Relaxed structures from a DFT study of the reaction O-H* + Hf(NMe2)4 → O-Hf(NMe2)3* + HNMe2 (first ligand exchange) on hydroxylated anatase TiO2(001), with 4.7 terminal OH per nm²

They can include metastable forms and reference structures, such as a clean host or a free molecule. Learned potentials proposed many of the starting structures, and made any amorphous part.

A slab (C6H29HfN3O78Ti36), relaxed in r2SCAN+rVV10 with the first 63 atoms held:
153
Lattice="11.3252 0 0 0 11.3252 0 0 0 32.5" pbc="T T F"
H 8.209 0.358 6
H 1.219 0.565 6.51
H 5.074 3.08 6.616
O 7.602 0.597 6.709
H 11.316 2.146 6.725
O 0.296 0.587 6.818
O 3.492 0.589 6.821
H 3.692 1.567 6.768
H 7.426 2.144 6.76
O 11.254 3.138 6.787
O 4.137 3.077 6.883
O 7.269 3.125 6.881
O 0.017 5.879 7.621
O 3.733 5.895 7.627
O 7.56 5.909 7.598
O 11.28 9.149 7.622
O 3.805 9.166 7.598
O 7.571 9.197 7.658
Ti 11.31 4.165 8.206
Ti 3.755 10.856 8.22
Ti 7.536 10.867 8.233
Ti 3.772 4.221 8.28
Ti 7.527 4.213 8.252
Ti 11.322 10.812 8.269
Ti -0.001 7.499 8.414
Ti 3.772 7.538 8.405
Ti 7.549 7.511 8.417
O 5.666 11.151 8.643
O 1.909 3.917 8.657
O 9.411 4.004 8.693
O 9.453 11.131 8.65
O 5.644 4.198 8.778
O 5.663 7.532 8.775
O 9.434 7.519 8.785
O 1.884 7.566 8.78
O 1.871 10.9 8.752
O 3.765 3.738 10.233
O 7.541 3.722 10.218
O 11.323 3.737 10.187
O 7.551 11.246 10.197
O 11.315 11.25 10.237
O 3.781 11.277 10.204
O 3.774 7.502 10.328
O 7.546 7.479 10.333
O 11.324 7.494 10.337
Ti 1.874 3.714 10.639
Ti 9.431 3.734 10.633
Ti 5.655 11.305 10.639
Ti 9.438 11.298 10.65
Ti 5.659 3.75 10.664
Ti 1.887 7.501 10.727
Ti 5.658 7.518 10.728
Ti 9.437 7.509 10.728
Ti 1.89 11.271 10.658
O 1.876 1.839 11.058
O 5.665 1.846 11.06
O 9.434 1.844 11.06
O 1.883 5.615 11.093
O 5.657 5.631 11.125
O 9.435 5.617 11.103
O 1.894 9.389 11.119
O 5.66 9.404 11.093
O 9.427 9.398 11.096
O 1.912 11.286 12.64
O 5.641 11.3 12.634
O 9.426 11.29 12.626
O 1.873 3.718 12.672
O 5.662 3.731 12.692
O 9.434 3.725 12.683
O 1.905 7.498 12.697
O 5.648 7.522 12.685
O 9.423 7.515 12.679
Ti 1.908 9.401 13.04
Ti 5.645 9.422 13.033
Ti 9.429 9.411 13.023
Ti 1.889 1.833 13.103
Ti 9.439 1.849 13.089
Ti 5.647 1.861 13.103
Ti 1.907 5.579 13.106
Ti 5.643 5.614 13.128
Ti 9.416 5.595 13.095
O 0.001 9.421 13.408
O 3.776 9.397 13.448
O 7.541 9.408 13.42
O 7.539 1.81 13.52
O 11.318 1.827 13.506
O 7.548 5.615 13.544
O 0.001 5.661 13.512
O 3.778 1.844 13.558
O 3.76 5.593 13.56
O 1.868 1.55 15.035
O 9.426 1.582 15.032
O 9.452 5.904 15.031
O 5.662 9.419 14.989
O 9.436 9.414 14.969
O 1.884 9.455 14.986
O 5.679 1.673 15.09
O 1.836 5.781 15.121
O 5.68 5.935 15.061
Ti 0 9.428 15.316
Ti 7.545 9.401 15.334
Ti 0.006 6.106 15.439
Ti 3.773 9.415 15.392
Ti 7.534 1.396 15.481
Ti 11.315 1.384 15.493
Ti 7.548 6.092 15.514
Ti 3.763 1.429 15.552
Ti 3.788 6.078 15.576
O 0.03 7.764 16.086
O 7.579 7.784 16.149
O 7.559 11.057 16.118
O 3.725 7.819 16.216
O 11.297 11.029 16.155
O 3.785 11.061 16.19
O 11.298 2.42 16.923
O 3.674 2.514 16.939
H 3.805 3.528 16.923
O 3.813 5.014 16.891
O 7.698 5.048 16.949
O 7.706 2.48 16.983
H 7.586 4.057 16.993
H 10.008 5.052 17.09
O 10.983 5.119 17.061
H 8.551 2.366 17.441
H 2.574 5.054 18.005
H 1.718 0.76 18.05
H 0.943 6.783 18.387
Hf 0.333 3.533 18.495
N 2.017 5.026 18.892
C 1.766 0.824 19.135
C 1.62 6.427 19.162
H 2.505 7.069 19.177
H 10.017 5.971 19.343
H 2.827 0.81 19.422
H 8.403 5.267 19.414
N 1.098 2.019 19.62
H 3.377 3.591 19.619
N 9.989 3.871 19.583
H 1.296 11.246 19.551
H 8.162 2.839 19.839
C 9.419 5.19 19.819
C 3.013 4.579 19.893
H 3.852 5.279 19.916
H 9.626 1.849 20.028
H 1.122 6.487 20.131
C 9.193 2.834 20.217
H 2.553 4.534 20.88
H 9.377 5.409 20.896
C 1.091 2.048 21.069
H 9.143 2.979 21.305
H 0.567 2.933 21.443
H 0.586 1.163 21.481
H 2.111 2.057 21.481

A slab (C6H29HfN3O78Ti36), relaxed in r2SCAN+rVV10 with the first 63 atoms held:
153
Lattice="11.3252 0 0 0 11.3252 0 0 0 32.5" pbc="T T F"
H 8.209 0.358 6
H 1.219 0.565 6.51
H 5.074 3.08 6.616
O 7.602 0.597 6.709
H 11.316 2.146 6.725
O 0.296 0.587 6.818
O 3.492 0.589 6.821
H 3.692 1.567 6.768
H 7.426 2.144 6.76
O 11.254 3.138 6.787
O 4.137 3.077 6.883
O 7.269 3.125 6.881
O 0.017 5.879 7.621
O 3.733 5.895 7.627
O 7.56 5.909 7.598
O 11.28 9.149 7.622
O 3.805 9.166 7.598
O 7.571 9.197 7.658
Ti 11.31 4.165 8.206
Ti 3.755 10.856 8.22
Ti 7.536 10.867 8.233
Ti 3.772 4.221 8.28
Ti 7.527 4.213 8.252
Ti 11.322 10.812 8.269
Ti -0.001 7.499 8.414
Ti 3.772 7.538 8.405
Ti 7.549 7.511 8.417
O 5.666 11.151 8.643
O 1.909 3.917 8.657
O 9.411 4.004 8.693
O 9.453 11.131 8.65
O 5.644 4.198 8.778
O 5.663 7.532 8.775
O 9.434 7.519 8.785
O 1.884 7.566 8.78
O 1.871 10.9 8.752
O 3.765 3.738 10.233
O 7.541 3.722 10.218
O 11.323 3.737 10.187
O 7.551 11.246 10.197
O 11.315 11.25 10.237
O 3.781 11.277 10.204
O 3.774 7.502 10.328
O 7.546 7.479 10.333
O 11.324 7.494 10.337
Ti 1.874 3.714 10.639
Ti 9.431 3.734 10.633
Ti 5.655 11.305 10.639
Ti 9.438 11.298 10.65
Ti 5.659 3.75 10.664
Ti 1.887 7.501 10.727
Ti 5.658 7.518 10.728
Ti 9.437 7.509 10.728
Ti 1.89 11.271 10.658
O 1.876 1.839 11.058
O 5.665 1.846 11.06
O 9.434 1.844 11.06
O 1.883 5.615 11.093
O 5.657 5.631 11.125
O 9.435 5.617 11.103
O 1.894 9.389 11.119
O 5.66 9.404 11.093
O 9.427 9.398 11.096
O 1.911 11.281 12.634
O 5.646 11.302 12.634
O 9.422 11.291 12.624
O 1.853 3.726 12.672
O 5.671 3.739 12.696
O 9.443 3.729 12.68
O 1.906 7.493 12.698
O 5.64 7.532 12.665
O 9.424 7.507 12.693
Ti 1.906 9.401 13.042
Ti 5.647 9.427 13.034
Ti 9.426 9.409 13.026
Ti 1.884 1.827 13.097
Ti 9.437 1.838 13.102
Ti 5.659 1.858 13.118
Ti 1.907 5.576 13.106
Ti 5.636 5.621 13.098
Ti 9.415 5.577 13.099
O 0.001 9.432 13.408
O 7.539 9.435 13.426
O 11.321 1.842 13.504
O 3.772 1.874 13.544
O 7.546 1.851 13.548
O 3.757 5.588 13.548
O 7.554 5.644 13.522
O 11.315 5.687 13.547
O 3.777 9.417 13.452
O 1.876 1.45 15
O 9.448 1.518 15.023
O 5.679 6.092 14.983
O 1.882 9.393 14.987
O 5.662 9.369 14.994
O 9.436 9.394 14.965
O 5.655 1.6 15.063
O 1.861 5.734 15.15
O 9.415 5.699 15.131
Ti 7.543 9.411 15.348
Ti 11.322 9.383 15.316
Ti 3.774 9.399 15.396
Ti 11.323 1.325 15.486
Ti 3.763 1.402 15.52
Ti 7.555 1.398 15.527
Ti 0.021 6.039 15.463
Ti 7.538 6.099 15.472
Ti 3.809 6.09 15.554
O 11.319 7.699 16.074
O 7.624 7.756 16.137
O 3.715 7.8 16.235
O 3.779 11.037 16.187
O 7.548 11.022 16.16
O 11.311 10.966 16.163
O 0.087 2.356 16.9
O 3.613 2.531 16.885
O 7.635 2.453 16.938
H 3.878 3.509 16.852
O 4.086 5.015 16.853
O 7.148 4.982 16.901
H 7.49 3.439 16.974
H 10.208 4.801 17.105
H 6.188 4.969 17.089
O 11.153 5.024 17.09
H 1.882 0.664 18.006
H 2.785 4.962 17.994
H 1.152 6.659 18.416
Hf 0.541 3.403 18.493
N 2.235 4.897 18.874
C 1.939 0.696 19.092
H 8.606 5.127 19.244
C 1.816 6.281 19.192
H 10.192 5.906 19.322
H 2.691 6.933 19.254
H 3.002 0.662 19.37
H 1.462 11.111 19.482
N 1.284 1.882 19.616
H 8.432 2.698 19.619
H 3.606 3.45 19.555
N 10.228 3.811 19.596
C 9.583 5.105 19.746
C 3.228 4.422 19.866
H 4.056 5.133 19.931
H 9.887 1.78 20.026
C 9.396 2.748 20.141
H 1.293 6.295 20.149
H 2.757 4.328 20.845
H 9.415 5.337 20.807
C 1.264 1.865 21.064
H 9.201 2.91 21.21
H 0.762 0.963 21.443
H 2.281 1.866 21.485
H 0.732 2.734 21.459

A slab (C6H29HfN3O78Ti36), relaxed in r2SCAN+rVV10 with the first 63 atoms held:
153
Lattice="11.3252 0 0 0 11.3252 0 0 0 32.5" pbc="T T F"
H 8.209 0.358 6
H 1.219 0.565 6.51
H 5.074 3.08 6.616
O 7.602 0.597 6.709
H 11.316 2.146 6.725
O 0.296 0.587 6.818
O 3.492 0.589 6.821
H 3.692 1.567 6.768
H 7.426 2.144 6.76
O 11.254 3.138 6.788
O 4.137 3.077 6.883
O 7.269 3.125 6.881
O 0.017 5.879 7.621
O 3.733 5.895 7.627
O 7.56 5.909 7.598
O 11.28 9.149 7.622
O 3.805 9.166 7.598
O 7.571 9.197 7.658
Ti 11.31 4.165 8.206
Ti 3.755 10.856 8.22
Ti 7.536 10.867 8.233
Ti 3.772 4.221 8.28
Ti 7.527 4.213 8.252
Ti 11.322 10.812 8.269
Ti -0.001 7.499 8.414
Ti 3.772 7.538 8.405
Ti 7.549 7.511 8.417
O 9.453 11.131 8.65
O 5.666 11.151 8.643
O 1.91 3.917 8.657
O 9.411 4.004 8.693
O 5.644 4.198 8.778
O 5.663 7.532 8.775
O 9.434 7.519 8.785
O 1.884 7.566 8.78
O 1.871 10.9 8.752
O 3.765 3.738 10.233
O 7.541 3.722 10.218
O 11.323 3.737 10.187
O 7.551 11.246 10.197
O 11.315 11.25 10.237
O 3.781 11.277 10.204
O 3.774 7.502 10.328
O 7.546 7.479 10.333
O 11.324 7.494 10.337
Ti 1.874 3.714 10.639
Ti 9.431 3.734 10.633
Ti 5.655 11.305 10.639
Ti 9.438 11.298 10.65
Ti 5.659 3.75 10.664
Ti 1.887 7.501 10.727
Ti 5.658 7.518 10.728
Ti 9.437 7.51 10.728
Ti 1.89 11.271 10.658
O 1.876 1.839 11.058
O 5.665 1.846 11.06
O 9.434 1.844 11.06
O 1.883 5.615 11.093
O 5.657 5.632 11.125
O 9.435 5.617 11.103
O 1.894 9.389 11.119
O 5.66 9.404 11.093
O 9.427 9.398 11.096
O 5.663 11.285 12.606
O 9.425 11.299 12.645
O 1.868 3.719 12.672
O 5.664 3.724 12.693
O 9.441 3.727 12.68
O 1.892 7.499 12.691
O 5.643 7.516 12.696
O 9.45 7.521 12.662
O 1.897 11.29 12.654
Ti 1.896 9.406 13.042
Ti 5.654 9.409 13.031
Ti 9.44 9.421 13.027
Ti 5.65 1.828 13.085
Ti 1.893 1.851 13.111
Ti 9.431 1.874 13.106
Ti 1.883 5.594 13.121
Ti 5.645 5.587 13.118
Ti 9.446 5.618 13.091
O 0.002 9.395 13.427
O 3.777 9.409 13.442
O 7.549 9.386 13.424
O 7.558 1.841 13.542
O 3.769 1.857 13.519
O 7.543 5.63 13.514
O 11.322 5.594 13.539
O 11.313 1.8 13.551
O 3.772 5.606 13.573
O 5.667 1.398 14.966
O 9.427 6.068 14.976
O 1.887 9.412 14.992
O 9.44 9.393 14.978
O 5.665 9.461 14.984
O 1.886 1.657 15.084
O 9.425 1.755 15.118
O 5.685 5.791 15.101
O 1.863 5.858 15.071
Ti 0.002 9.393 15.344
Ti 7.549 9.395 15.336
Ti 3.778 9.396 15.372
Ti 3.786 1.383 15.518
Ti 7.526 1.405 15.504
Ti 11.311 1.423 15.514
Ti 3.761 6.042 15.549
Ti 7.549 6.084 15.45
Ti 11.305 6.086 15.508
O 3.794 7.754 16.142
O 7.512 7.758 16.124
O 7.622 11.06 16.097
O 11.314 11.077 16.103
O 0.016 7.783 16.156
O 3.739 11.027 16.183
O 7.916 4.86 16.782
O 4.13 2.419 16.901
H 3.854 3.99 16.935
O 11.033 4.996 16.88
O 7.135 2.433 16.993
O 0.052 2.471 17.041
H 7.381 3.411 16.972
H 11.203 4.015 16.993
H 8.857 4.851 17.038
O 3.734 4.978 16.952
H 0.689 2.237 17.731
H 6.031 9.664 18.061
Hf 5.405 2.029 18.533
H 2.413 2.995 18.576
H 8.219 10.73 18.56
H 4.558 10.46 18.651
N 6.316 0.255 18.915
C 5.62 10.313 18.854
H 8.24 3.211 19.242
C 7.709 0.076 19.266
H 8.242 1.029 19.255
H 1.615 1.581 19.344
H 7.857 4.924 19.45
C 2.411 2.346 19.456
N 6.191 3.627 19.511
N 3.7 1.732 19.65
H 5.564 5.629 19.743
C 7.588 3.908 19.772
H 5.713 9.756 19.798
H 4.289 4.422 19.942
C 5.343 4.627 20.136
H 2.112 2.965 20.316
H 7.815 10.968 20.27
H 2.954 0.148 20.846
H 7.818 3.833 20.845
C 3.704 0.953 20.875
H 4.681 0.497 21.04
H 5.489 4.655 21.226
H 3.473 1.579 21.75

A slab (C6H29HfN3O78Ti36), relaxed in r2SCAN+rVV10 with the first 63 atoms held:
153
Lattice="11.3252 0 0 0 11.3252 0 0 0 32.5" pbc="T T F"
H 8.209 0.358 6
H 1.219 0.565 6.51
H 5.074 3.08 6.616
O 7.602 0.597 6.709
H 11.316 2.146 6.725
O 0.296 0.587 6.818
O 3.492 0.589 6.821
H 3.692 1.567 6.768
H 7.426 2.144 6.76
O 11.254 3.138 6.787
O 4.137 3.077 6.883
O 7.269 3.125 6.881
O 0.017 5.879 7.621
O 3.733 5.895 7.627
O 7.56 5.909 7.598
O 11.28 9.149 7.622
O 3.805 9.166 7.598
O 7.571 9.197 7.658
Ti 11.31 4.165 8.206
Ti 3.755 10.856 8.22
Ti 7.536 10.867 8.233
Ti 3.772 4.221 8.28
Ti 7.527 4.213 8.252
Ti 11.322 10.812 8.269
Ti -0.001 7.499 8.414
Ti 3.772 7.538 8.405
Ti 7.549 7.511 8.417
O 5.666 11.151 8.643
O 1.909 3.917 8.657
O 9.411 4.004 8.693
O 9.453 11.131 8.65
O 5.644 4.198 8.778
O 5.663 7.532 8.775
O 9.434 7.519 8.785
O 1.884 7.566 8.78
O 1.871 10.9 8.752
O 3.765 3.738 10.233
O 7.541 3.722 10.218
O 11.323 3.737 10.187
O 7.551 11.246 10.197
O 11.315 11.25 10.237
O 3.781 11.277 10.204
O 3.774 7.502 10.328
O 7.546 7.479 10.333
O 11.324 7.494 10.337
Ti 1.874 3.714 10.639
Ti 9.431 3.734 10.633
Ti 5.655 11.305 10.639
Ti 9.438 11.298 10.65
Ti 5.659 3.75 10.664
Ti 1.887 7.501 10.727
Ti 5.658 7.518 10.728
Ti 9.437 7.509 10.728
Ti 1.89 11.271 10.658
O 1.876 1.839 11.058
O 5.665 1.846 11.06
O 9.434 1.844 11.06
O 1.883 5.615 11.093
O 5.657 5.631 11.125
O 9.435 5.617 11.103
O 1.894 9.389 11.119
O 5.66 9.404 11.093
O 9.427 9.398 11.096
O 5.653 11.3 12.628
O 9.431 11.282 12.608
O 1.886 3.726 12.673
O 5.652 3.728 12.69
O 9.431 3.721 12.683
O 1.881 7.512 12.666
O 5.669 7.52 12.697
O 9.425 7.506 12.695
O 1.886 11.293 12.657
Ti 1.881 9.415 13.039
Ti 5.66 9.418 13.031
Ti 9.431 9.404 13.031
Ti 5.653 1.847 13.111
Ti 9.429 1.833 13.077
Ti 1.888 1.863 13.103
Ti 1.884 5.615 13.094
Ti 5.669 5.596 13.12
Ti 9.43 5.579 13.124
O 3.77 9.418 13.428
O 7.547 9.439 13.43
O 11.318 9.402 13.434
O 7.544 1.845 13.527
O 11.323 1.823 13.51
O 3.779 5.623 13.532
O 11.32 5.602 13.546
O 3.762 1.828 13.556
O 7.543 5.614 13.565
O 9.44 1.418 14.971
O 1.896 6.065 14.983
O 1.882 9.375 14.99
O 5.66 9.435 14.978
O 9.431 9.441 14.984
O 5.673 1.614 15.057
O 1.851 1.697 15.089
O 5.638 5.807 15.115
O 9.446 5.804 15.1
Ti 3.769 9.425 15.346
Ti 7.545 9.436 15.353
Ti 11.318 9.393 15.357
Ti 3.773 1.429 15.543
Ti 7.557 1.412 15.497
Ti 11.314 1.383 15.467
Ti 0.016 6.079 15.507
Ti 3.77 6.108 15.483
Ti 7.555 6.072 15.553
O 3.811 7.777 16.135
O 7.553 7.775 16.129
O 0.036 11.044 16.136
O 3.748 11.051 16.145
O 11.279 7.767 16.165
O 7.527 11.053 16.174
O 7.813 2.547 16.848
O 10.928 2.54 16.859
H 0.084 4.023 16.939
O 0.329 4.995 16.89
O 3.388 4.992 16.906
O 3.809 2.456 16.968
H 3.708 3.448 16.999
H 7.656 3.523 16.957
H 9.976 2.563 17.071
H 2.434 4.989 17.121
O 7.529 5.134 17.061
H 5.23 8.851 17.991
H 6.915 8.636 18.48
H 5.228 4.052 18.608
H 3.533 7.205 18.81
C 5.878 8.489 18.801
H 5.969 2.497 18.972
Hf 7.201 5.848 18.96
H 10.808 6.286 18.997
H 9.761 4.878 19.145
N 5.618 7.094 19.11
C 5.69 3.462 19.413
C 10.021 5.837 19.615
C 4.26 6.892 19.571
N 8.854 6.7 19.718
H 9.901 8.533 19.662
H 5.709 9.132 19.676
H 4.082 5.839 19.795
N 6.839 4.16 19.966
H 4.909 3.29 20.166
C 9.179 7.988 20.287
H 8.284 8.602 20.391
H 4.062 7.473 20.482
H 7.88 2.44 20.602
H 10.443 5.609 20.604
C 7.522 3.405 20.989
H 9.628 7.877 21.284
H 8.38 3.964 21.365
H 6.859 3.192 21.838
